Relaxed crystal structures

InSe2 (P21/c), relaxed in r2SCAN+rVV10:
{"group": "P2_1/c", "cell": {"a": 11.065, "b": 3.902, "c": 7.258, "beta": 98.07}, "sites": [["In", "4e", 0.2481, 0.0559, 0.4732], ["Se", "4e", 0.0948, 0.5549, 0.5937], ["Se", "4e", 0.3655, 0.5472, 0.3147]]}
